Relaxed crystal structures

K2PdF6 (P-3m1), relaxed in r2SCAN+rVV10:
{"group": "P-3m1", "cell": {"a": 5.658, "c": 4.545}, "sites": [["Pd", "1a", 0, 0, 0], ["K", "2d", "1/3", "2/3", 0.7172], ["F", "6i", 0.1641, -0.1641, 0.2291]]}

Cs2HgPdF6 (I4/mmm), relaxed in r2SCAN+rVV10:
{"group": "I4/mmm", "cell": {"a": 6.268, "c": 9.523}, "sites": [["Pd", "2a", 0, 0, 0], ["Hg", "2b", 0, 0, 0.5], ["Cs", "4d", 0, 0.5, 0.25], ["F", "8h", 0.2237, 0.2237, 0], ["F", "4e", 0, 0, 0.285]]}

Cs2MgPdF6 (I4/mmm), relaxed in r2SCAN+rVV10:
{"group": "I4/mmm", "cell": {"a": 5.717, "c": 10.167}, "sites": [["Pd", "2a", 0, 0, 0], ["Mg", "2b", 0, 0, 0.5], ["Cs", "4d", 0, 0.5, 0.25], ["F", "8h", 0.2453, 0.2453, 0], ["F", "4e", 0, 0, 0.3132]]}

Rb2MgPdF6 (I4/mmm), relaxed in r2SCAN+rVV10:
{"group": "I4/mmm", "cell": {"a": 5.637, "c": 9.497}, "sites": [["Pd", "2a", 0, 0, 0], ["Mg", "2b", 0, 0, 0.5], ["Rb", "4d", 0, 0.5, 0.25], ["F", "8h", 0.248, 0.248, 0], ["F", "4e", 0, 0, 0.2986]]}

Cs2ZnPdF6 (I4/mmm), relaxed in r2SCAN+rVV10:
{"group": "I4/mmm", "cell": {"a": 5.839, "c": 9.836}, "sites": [["Pd", "2a", 0, 0, 0], ["Zn", "2b", 0, 0, 0.5], ["Cs", "4d", 0, 0.5, 0.25], ["F", "8h", 0.2409, 0.2409, 0], ["F", "4e", 0, 0, 0.3099]]}

Cs2CaPdF6 (I4/mmm), relaxed in r2SCAN:
{"group": "I4/mmm", "cell": {"a": 6, "c": 10.551}, "sites": [["Pd", "2a", 0, 0, 0], ["Ca", "2b", 0, 0, 0.5], ["Cs", "4d", 0, 0.5, 0.25], ["F", "8h", 0.2332, 0.2332, 0], ["F", "4e", 0, 0, 0.2935]]}

Tl2MgPdF6 (I4/mmm), relaxed in r2SCAN:
{"group": "I4/mmm", "cell": {"a": 5.624, "c": 9.84}, "sites": [["Pd", "2a", 0, 0, 0], ["Mg", "2b", 0, 0, 0.5], ["Tl", "4d", 0, 0.5, 0.25], ["F", "8h", 0.2481, 0.2481, 0], ["F", "4e", 0, 0, 0.3033]]}

Tl2MgPdF6 (I4/mmm), relaxed in r2SCAN+rVV10:
{"group": "I4/mmm", "cell": {"a": 5.605, "c": 9.636}, "sites": [["Pd", "2a", 0, 0, 0], ["Mg", "2b", 0, 0, 0.5], ["Tl", "4d", 0, 0.5, 0.25], ["F", "8h", 0.2487, 0.2487, 0], ["F", "4e", 0, 0, 0.2997]]}

Tl2MgPdF6 (I4/m), relaxed in r2SCAN+rVV10:
{"group": "I4/m", "cell": {"a": 5.503, "c": 9.991}, "sites": [["Tl", "4d", 0, 0.5, 0.25], ["Mg", "2a", 0, 0, 0], ["Pd", "2b", 0, 0, 0.5], ["F", "4e", 0, 0, 0.1938], ["F", "8h", 0.1995, 0.3044, 0]]}

Rb2ZnPdF6 (I4/m), relaxed in r2SCAN:
{"group": "I4/m", "cell": {"a": 5.724, "c": 9.628}, "sites": [["Pd", "2a", 0, 0, 0], ["Zn", "2b", 0, 0, 0.5], ["Rb", "4d", 0, 0.5, 0.25], ["F", "8h", 0.2078, 0.2777, 0], ["F", "4e", 0, 0, 0.3031]]}

Cs2CdPdF6 (I4/mmm), relaxed in r2SCAN:
{"group": "I4/mmm", "cell": {"a": 6.05, "c": 10.18}, "sites": [["Cs", "4d", 0, 0.5, 0.25], ["Cd", "2a", 0, 0, 0], ["Pd", "2b", 0, 0, 0.5], ["F", "4e", 0, 0, 0.2062], ["F", "8h", 0.2678, 0.2678, 0]]}

Rb2ZnPdF6 (I4/m), relaxed in r2SCAN+rVV10:
{"group": "I4/m", "cell": {"a": 5.697, "c": 9.465}, "sites": [["Pd", "2a", 0, 0, 0], ["Zn", "2b", 0, 0, 0.5], ["Rb", "4d", 0, 0.5, 0.25], ["F", "8h", 0.2095, 0.278, 0], ["F", "4e", 0, 0, 0.2995]]}

Rb2ZnPdF6 (Fm-3m), relaxed in r2SCAN:
{"group": "Fm-3m", "cell": {"a": 8.419}, "sites": [["Pd", "4a", 0, 0, 0], ["Zn", "4b", 0.5, 0.5, 0.5], ["Rb", "8c", 0.25, 0.25, 0.25], ["F", "24e", 0.2592, 0, 0]]}
